Relaxed structures from a DFT study of Se on Mo's site at the top of the slip by 1/2[11-1] on (112) in Mo (Im-3m)

They can include metastable forms and reference structures, such as a clean host or a free molecule. Learned potentials proposed many of the starting structures, and made any amorphous part.

A guest at one site (Mo101Se), relaxed in r2SCAN with the slip held:
102
Lattice="0 -8.9119 0 8.1861 4.4559 0 0.6458 -2.228 22.0509" pbc="T T T"
Mo 0.911 -6.684 0.548
Mo 3.638 -6.686 0.548
Mo 0.909 -2.229 0.545
Mo 3.636 -2.227 0.547
Mo 6.368 -2.229 0.548
Mo 6.368 2.23 0.547
Mo 1.817 -4.455 1.836
Mo 4.549 -4.456 1.837
Mo 7.277 -4.457 1.834
Mo 1.82 0 1.839
Mo 4.549 0 1.834
Mo 7.275 0.001 1.836
Mo 2.73 -6.685 3.125
Mo 2.731 -2.228 3.125
Mo 5.456 -2.227 3.125
Mo 8.186 -2.228 3.123
Mo 5.457 2.226 3.127
Mo 8.185 2.229 3.123
Mo 0.916 -8.912 4.412
Mo 0.908 -4.456 4.414
Mo 3.635 -4.456 4.408
Mo 6.367 -4.455 4.422
Mo 3.634 0 4.415
Mo 6.369 0 4.421
Mo 1.818 -6.68 5.708
Mo 4.547 -6.688 5.701
Mo 1.818 -2.232 5.707
Mo 4.547 -2.224 5.702
Mo 7.278 -2.23 5.69
Mo 7.279 2.229 5.691
Mo 8.161 -4.455 6.949
Mo 2.732 -4.455 6.973
Mo 5.438 -4.457 6.967
Mo 2.738 -0.001 7.012
Mo 5.476 0 6.978
Mo 8.199 0 6.983
Mo 0.912 -6.697 8.266
Mo 3.648 -6.665 8.27
Mo 0.91 -2.214 8.268
Mo 3.649 -2.247 8.267
Mo 6.355 -2.238 8.258
Mo 6.356 2.238 8.258
Se 1.781 -8.912 9.498
Mo 1.835 -4.455 9.539
Mo 4.544 -4.454 9.548
Mo 7.23 -4.46 9.513
Mo 4.637 0.004 9.52
Mo 7.26 -0.002 9.547
Mo 1.526 -6.706 11.011
Mo 1.523 -2.208 11.011
Mo 7.011 -2.217 11.036
Mo 7.007 2.214 11.039
Mo 4.321 -6.633 11.056
Mo 4.316 -2.275 11.056
Mo 2.468 -8.912 12.237
Mo 2.47 -4.456 12.306
Mo 5.2 -4.454 12.329
Mo 5.181 0 12.288
Mo 7.951 -0.001 12.31
Mo 7.892 -4.457 12.357
Mo 0.652 -6.684 13.586
Mo 3.373 -6.685 13.597
Mo 6.101 -6.696 13.613
Mo 0.651 -2.227 13.588
Mo 3.371 -2.227 13.598
Mo 6.1 -2.217 13.612
Mo 4.269 -0.001 14.85
Mo 1.555 -8.911 14.857
Mo 1.561 -4.457 14.867
Mo 4.286 -4.456 14.874
Mo 7.015 -4.455 14.88
Mo 7.017 0 14.864
Mo 2.463 -6.683 16.154
Mo 5.193 -6.688 16.161
Mo 2.463 -2.229 16.155
Mo 5.193 -2.224 16.16
Mo 7.924 -2.227 16.161
Mo 7.925 2.228 16.161
Mo 0.648 -8.912 17.447
Mo 3.373 -8.912 17.446
Mo 0.645 -4.455 17.446
Mo 3.375 -4.456 17.448
Mo 6.1 0 17.442
Mo 6.106 -4.457 17.45
Mo 1.555 -6.684 18.737
Mo 4.284 -6.685 18.735
Mo 7.013 -6.685 18.739
Mo 1.555 -2.227 18.735
Mo 4.284 -2.227 18.735
Mo 7.014 -2.228 18.738
Mo 2.466 -8.911 20.024
Mo 2.465 -4.455 20.024
Mo 5.194 -4.458 20.024
Mo 7.923 -4.456 20.024
Mo 5.194 0.001 20.023
Mo 7.92 -0.001 20.023
Mo 0.646 -6.684 21.311
Mo 3.375 -6.684 21.311
Mo 6.102 -6.683 21.311
Mo 0.648 -2.227 21.312
Mo 3.374 -2.228 21.311
Mo 6.101 -2.229 21.313

A guest at one site (Mo101Se), relaxed in r2SCAN with the slip held:
102
Lattice="0 -8.9119 0 8.1861 4.4559 0 0.6458 -2.228 22.0509" pbc="T T T"
Mo 3.64 -6.684 0.544
Mo 0.907 -2.228 0.545
Mo 3.64 -2.228 0.547
Mo 6.365 -2.228 0.546
Mo 6.367 2.229 0.547
Mo 0.911 -6.685 0.55
Mo 1.821 -4.457 1.835
Mo 4.544 -4.459 1.833
Mo 7.277 -4.455 1.831
Mo 1.822 0.001 1.836
Mo 4.545 0.002 1.834
Mo 7.278 0 1.831
Mo 2.721 -6.685 3.132
Mo 2.726 -2.228 3.118
Mo 5.462 -2.227 3.133
Mo 8.187 -2.227 3.112
Mo 5.46 2.228 3.129
Mo 8.188 2.228 3.121
Mo 0.908 -8.916 4.411
Mo 0.908 -4.453 4.41
Mo 3.641 -4.453 4.402
Mo 6.365 -4.456 4.4
Mo 3.642 -0.004 4.404
Mo 6.364 0.002 4.398
Mo 1.821 -6.684 5.699
Mo 4.559 -6.683 5.693
Mo 1.829 -2.228 5.691
Mo 4.532 -2.228 5.699
Mo 7.263 -2.228 5.679
Mo 7.282 2.228 5.7
Mo 2.739 -4.452 6.962
Mo 8.176 -4.464 6.961
Mo 5.457 -4.45 6.963
Mo 2.741 -0.006 6.961
Mo 5.458 -0.006 6.964
Mo 8.173 0.01 6.957
Mo 3.669 -6.684 8.248
Se 0.92 -6.686 8.335
Mo 0.908 -2.227 8.253
Mo 3.646 -2.229 8.257
Mo 6.332 -2.227 8.252
Mo 6.353 2.229 8.252
Mo 1.851 -8.949 9.53
Mo 4.55 -4.458 9.543
Mo 7.247 -4.482 9.54
Mo 1.832 -4.42 9.52
Mo 4.554 0.002 9.543
Mo 7.254 0.026 9.542
Mo 1.609 -6.679 10.997
Mo 1.551 -2.233 11.04
Mo 4.279 -2.224 11.028
Mo 7.027 2.23 11.03
Mo 4.286 -6.686 11.058
Mo 6.953 -2.232 11.073
Mo 2.458 -8.901 12.304
Mo 2.461 -4.467 12.301
Mo 5.191 -4.46 12.322
Mo 7.93 -4.451 12.319
Mo 5.197 0.006 12.323
Mo 7.924 -0.006 12.321
Mo 0.652 -6.684 13.583
Mo 3.373 -6.685 13.598
Mo 6.108 -6.683 13.606
Mo 0.645 -2.229 13.606
Mo 3.367 -2.228 13.599
Mo 6.101 -2.228 13.595
Mo 1.556 -8.909 14.874
Mo 1.555 -4.458 14.873
Mo 4.283 -4.457 14.875
Mo 7.013 -4.452 14.876
Mo 4.283 0.002 14.875
Mo 7.014 -0.005 14.878
Mo 2.461 -6.683 16.157
Mo 5.196 -6.685 16.16
Mo 2.466 -2.227 16.157
Mo 5.192 -2.229 16.161
Mo 7.922 -2.228 16.161
Mo 7.924 2.228 16.163
Mo 3.374 -4.456 17.45
Mo 0.645 -8.912 17.45
Mo 3.375 -8.914 17.451
Mo 0.646 -4.454 17.451
Mo 6.103 -4.456 17.45
Mo 6.103 0 17.45
Mo 1.557 -6.684 18.737
Mo 4.284 -6.684 18.736
Mo 7.01 -6.684 18.738
Mo 1.555 -2.228 18.736
Mo 4.285 -2.228 18.736
Mo 7.013 -2.227 18.738
Mo 2.465 -8.911 20.023
Mo 2.466 -4.456 20.026
Mo 5.193 -4.456 20.024
Mo 7.925 -4.456 20.025
Mo 5.19 0 20.026
Mo 7.922 -0.001 20.024
Mo 0.646 -6.685 21.311
Mo 3.373 -6.684 21.308
Mo 6.106 -6.683 21.309
Mo 0.646 -2.226 21.31
Mo 3.372 -2.228 21.309
Mo 6.104 -2.229 21.308

A guest at one site (Mo101Se), relaxed in r2SCAN with the slip held:
102
Lattice="0 -8.9119 0 8.1861 4.4559 0 0.6458 -2.228 22.0509" pbc="T T T"
Mo 0.912 -6.684 0.544
Mo 3.641 -6.685 0.548
Mo 0.91 -2.228 0.543
Mo 3.64 -2.227 0.547
Mo 6.363 -2.226 0.547
Mo 6.364 2.225 0.548
Mo 1.819 -4.455 1.835
Mo 4.548 -4.457 1.832
Mo 7.284 -4.456 1.845
Mo 1.816 0.001 1.824
Mo 4.541 -0.001 1.846
Mo 7.279 0 1.841
Mo 2.726 -6.679 3.122
Mo 2.727 -2.234 3.121
Mo 5.464 -2.234 3.115
Mo 8.181 -2.229 3.112
Mo 5.463 2.233 3.115
Mo 8.183 2.231 3.112
Mo 0.898 -8.913 4.403
Mo 0.912 -4.455 4.418
Mo 3.644 -4.456 4.407
Mo 6.35 -4.456 4.417
Mo 3.652 0 4.371
Mo 6.372 0.001 4.41
Mo 1.808 -6.665 5.684
Mo 4.557 -6.671 5.693
Mo 1.809 -2.246 5.683
Mo 4.556 -2.242 5.691
Mo 7.279 -2.224 5.695
Mo 7.278 2.224 5.695
Mo 2.734 -4.455 6.982
Mo 5.468 -4.454 6.968
Mo 8.163 -4.456 6.955
Se 2.733 -0.003 6.981
Mo 5.468 0 6.97
Mo 8.179 0 6.959
Mo 3.656 -6.668 8.26
Mo 0.897 -6.645 8.259
Mo 0.89 -2.264 8.259
Mo 3.656 -2.247 8.269
Mo 6.366 -2.216 8.258
Mo 6.366 2.217 8.259
Mo 1.795 -8.911 9.503
Mo 4.587 -4.458 9.514
Mo 7.294 -4.452 9.536
Mo 7.281 -0.001 9.538
Mo 1.798 -4.458 9.558
Mo 4.532 0 9.587
Mo 1.559 -6.71 11.037
Mo 4.281 -6.652 11.039
Mo 4.279 -2.261 11.042
Mo 1.569 -2.205 11.033
Mo 7.01 -2.245 11.04
Mo 7.006 2.249 11.039
Mo 2.472 -8.912 12.295
Mo 2.451 -4.457 12.338
Mo 5.188 -4.456 12.32
Mo 7.917 -4.457 12.319
Mo 5.199 0.001 12.282
Mo 7.935 0.001 12.302
Mo 0.643 -6.69 13.603
Mo 3.377 -6.689 13.601
Mo 6.104 -6.687 13.604
Mo 0.644 -2.223 13.601
Mo 3.376 -2.221 13.601
Mo 6.103 -2.225 13.604
Mo 1.557 -8.912 14.874
Mo 1.558 -4.456 14.875
Mo 4.286 -4.455 14.88
Mo 7.011 -4.457 14.878
Mo 4.282 0 14.876
Mo 7.011 0.001 14.867
Mo 2.463 -6.681 16.162
Mo 5.194 -6.685 16.16
Mo 2.462 -2.23 16.163
Mo 5.195 -2.227 16.162
Mo 7.924 -2.228 16.162
Mo 7.924 2.227 16.163
Mo 3.376 -8.91 17.448
Mo 0.642 -4.457 17.45
Mo 3.374 -4.456 17.449
Mo 6.106 -0.001 17.448
Mo 0.646 -8.911 17.451
Mo 6.103 -4.457 17.452
Mo 1.555 -6.685 18.738
Mo 4.286 -6.685 18.738
Mo 7.012 -6.683 18.738
Mo 1.558 -2.227 18.738
Mo 4.284 -2.227 18.735
Mo 7.01 -2.228 18.742
Mo 2.464 -8.913 20.027
Mo 2.464 -4.455 20.023
Mo 5.192 -4.456 20.024
Mo 7.925 -4.458 20.025
Mo 5.192 0.001 20.023
Mo 7.925 0.001 20.022
Mo 0.645 -6.683 21.311
Mo 3.373 -6.683 21.311
Mo 6.105 -6.684 21.313
Mo 0.643 -2.229 21.312
Mo 3.376 -2.228 21.316
Mo 6.106 -2.228 21.304

A guest at one site (Mo101Se), relaxed in r2SCAN with the slip held:
102
Lattice="0 -8.9119 0 8.1861 4.4559 0 0.6458 -2.228 22.0509" pbc="T T T"
Se 0.911 -6.683 0.542
Mo 3.653 -6.685 0.545
Mo 0.909 -2.228 0.544
Mo 3.649 -2.229 0.547
Mo 6.353 -2.228 0.544
Mo 6.355 2.228 0.543
Mo 4.547 -4.455 1.835
Mo 7.266 -4.47 1.839
Mo 1.831 -4.439 1.835
Mo 1.832 -0.02 1.835
Mo 4.545 0 1.834
Mo 7.266 0.016 1.84
Mo 2.74 -6.684 3.137
Mo 2.724 -2.228 3.109
Mo 5.448 -2.228 3.116
Mo 8.179 -2.228 3.131
Mo 5.473 2.228 3.112
Mo 8.18 2.228 3.122
Mo 0.91 -8.917 4.405
Mo 0.912 -4.451 4.404
Mo 3.64 -4.457 4.413
Mo 6.363 -4.459 4.411
Mo 3.641 0.001 4.413
Mo 6.363 0.003 4.41
Mo 1.818 -6.685 5.7
Mo 4.542 -6.684 5.681
Mo 1.823 -2.228 5.69
Mo 4.547 -2.228 5.684
Mo 7.279 -2.227 5.684
Mo 7.279 2.227 5.694
Mo 2.728 -4.457 6.966
Mo 5.461 -4.454 6.963
Mo 8.185 -4.455 6.963
Mo 2.727 0 6.967
Mo 5.46 -0.002 6.963
Mo 8.184 -0.001 6.962
Mo 0.906 -6.683 8.248
Mo 6.366 2.228 8.248
Mo 3.643 -6.683 8.252
Mo 0.91 -2.229 8.253
Mo 3.64 -2.229 8.254
Mo 6.365 -2.228 8.258
Mo 1.822 -8.909 9.53
Mo 1.817 -4.456 9.535
Mo 4.546 -4.458 9.533
Mo 7.276 -4.455 9.537
Mo 4.548 0 9.537
Mo 7.277 -0.001 9.536
Mo 1.554 -6.682 11.04
Mo 4.28 -6.684 11.039
Mo 1.558 -2.227 11.038
Mo 4.288 -2.23 11.037
Mo 7.011 -2.227 11.04
Mo 7.013 2.226 11.036
Mo 2.464 -8.914 12.313
Mo 2.466 -4.455 12.319
Mo 5.194 -4.456 12.318
Mo 7.924 -4.456 12.319
Mo 5.191 0 12.323
Mo 7.924 0.001 12.318
Mo 0.646 -6.685 13.607
Mo 3.373 -6.684 13.605
Mo 6.104 -6.683 13.604
Mo 0.645 -2.227 13.604
Mo 3.374 -2.229 13.604
Mo 6.105 -2.228 13.605
Mo 1.558 -8.911 14.88
Mo 1.554 -4.455 14.877
Mo 4.287 -4.456 14.879
Mo 7.012 -4.457 14.879
Mo 4.285 -0.001 14.872
Mo 7.01 0 14.878
Mo 2.468 -6.685 16.166
Mo 5.189 -6.685 16.166
Mo 2.466 -2.228 16.165
Mo 5.19 -2.227 16.166
Mo 7.925 -2.228 16.163
Mo 7.923 2.229 16.161
Mo 0.646 -8.912 17.444
Mo 3.37 -8.913 17.461
Mo 0.644 -4.456 17.455
Mo 3.372 -4.455 17.451
Mo 6.108 -4.456 17.463
Mo 6.107 0 17.46
Mo 1.555 -6.68 18.741
Mo 4.288 -6.681 18.734
Mo 7.01 -6.682 18.732
Mo 1.553 -2.232 18.742
Mo 4.288 -2.231 18.734
Mo 7.01 -2.23 18.732
Mo 2.472 -8.913 20.01
Mo 2.473 -4.456 20.022
Mo 5.179 -4.456 20.033
Mo 7.91 -4.455 20.007
Mo 5.202 0 20.026
Mo 7.926 0 20.035
Mo 0.633 -6.662 21.303
Mo 3.386 -6.67 21.304
Mo 6.104 -6.684 21.308
Mo 0.633 -2.248 21.304
Mo 3.386 -2.242 21.302
Mo 6.104 -2.229 21.308

A guest at one site (Mo101Se), relaxed in r2SCAN with the slip held:
102
Lattice="0 -8.9119 0 8.1861 4.4559 0 0.6458 -2.228 22.0509" pbc="T T T"
Mo 0.923 -6.705 0.55
Mo 3.636 -6.684 0.546
Mo 0.923 -2.21 0.548
Mo 3.637 -2.227 0.548
Mo 6.355 -2.239 0.552
Mo 6.355 2.241 0.553
Mo 1.831 -4.456 1.847
Mo 4.565 -4.456 1.823
Mo 7.27 -4.456 1.834
Mo 1.814 0 1.822
Mo 4.539 0.001 1.831
Mo 7.269 0 1.843
Mo 2.731 -6.682 3.125
Mo 2.732 -2.23 3.124
Mo 5.454 -2.231 3.124
Mo 8.186 -2.232 3.118
Mo 5.454 2.23 3.123
Mo 8.187 2.233 3.116
Mo 0.912 -8.913 4.401
Mo 0.91 -4.456 4.414
Mo 3.633 -4.455 4.393
Mo 6.369 -4.457 4.407
Mo 3.635 -0.001 4.399
Mo 6.371 0.001 4.397
Mo 1.818 -6.683 5.694
Mo 4.55 -6.685 5.691
Mo 1.818 -2.228 5.696
Mo 4.551 -2.227 5.691
Mo 7.275 -2.227 5.691
Mo 7.275 2.227 5.691
Mo 2.731 -4.456 6.961
Mo 5.455 -4.456 6.96
Mo 8.187 -4.456 6.963
Mo 2.732 0 6.963
Mo 5.457 0.001 6.968
Mo 8.183 0 6.961
Mo 0.909 -6.682 8.252
Mo 3.636 -6.683 8.255
Mo 0.911 -2.23 8.252
Mo 3.639 -2.23 8.254
Mo 6.367 -2.228 8.257
Mo 6.367 2.229 8.256
Mo 1.819 -8.915 9.53
Mo 1.815 -4.455 9.533
Mo 4.549 -4.457 9.535
Mo 7.277 -4.457 9.529
Mo 4.549 0 9.531
Mo 7.278 0.004 9.537
Mo 1.554 -6.688 11.033
Mo 4.282 -6.684 11.039
Mo 1.555 -2.227 11.041
Mo 4.283 -2.227 11.036
Mo 7.017 -2.229 11.037
Mo 7.013 2.231 11.04
Mo 2.465 -8.913 12.314
Mo 2.465 -4.456 12.314
Mo 5.193 -4.454 12.317
Mo 7.92 -4.453 12.318
Mo 5.195 -0.001 12.315
Mo 7.923 -0.002 12.319
Mo 0.649 -6.683 13.609
Mo 3.375 -6.685 13.602
Mo 6.1 -6.684 13.607
Mo 0.644 -2.228 13.607
Mo 3.377 -2.228 13.61
Mo 6.101 -2.227 13.609
Mo 1.557 -8.911 14.879
Mo 1.557 -4.457 14.879
Mo 4.281 -4.457 14.879
Mo 7.013 -4.455 14.875
Mo 4.282 0.001 14.879
Mo 7.014 0 14.876
Mo 2.461 -6.685 16.173
Mo 5.197 -6.683 16.171
Mo 2.463 -2.227 16.163
Mo 5.199 -2.229 16.178
Mo 7.922 -2.228 16.156
Mo 7.92 2.229 16.169
Mo 3.378 -8.914 17.447
Mo 3.378 -4.453 17.446
Mo 6.1 -4.453 17.446
Mo 6.101 -0.002 17.446
Mo 0.645 -8.917 17.454
Mo 0.646 -4.452 17.453
Mo 1.563 -6.684 18.727
Mo 4.293 -6.685 18.739
Mo 7.018 -6.684 18.749
Mo 1.562 -2.227 18.737
Mo 4.267 -2.228 18.748
Mo 7.001 -2.227 18.723
Mo 2.477 -8.925 20.017
Mo 5.195 -4.457 20.022
Mo 7.909 -4.474 20.022
Mo 2.477 -4.445 20.018
Mo 5.196 0 20.024
Mo 7.909 0.021 20.02
Se 0.646 -6.684 21.311
Mo 3.39 -6.684 21.311
Mo 6.091 -6.683 21.308
Mo 0.646 -2.228 21.311
Mo 3.387 -2.229 21.314
Mo 6.087 -2.228 21.311
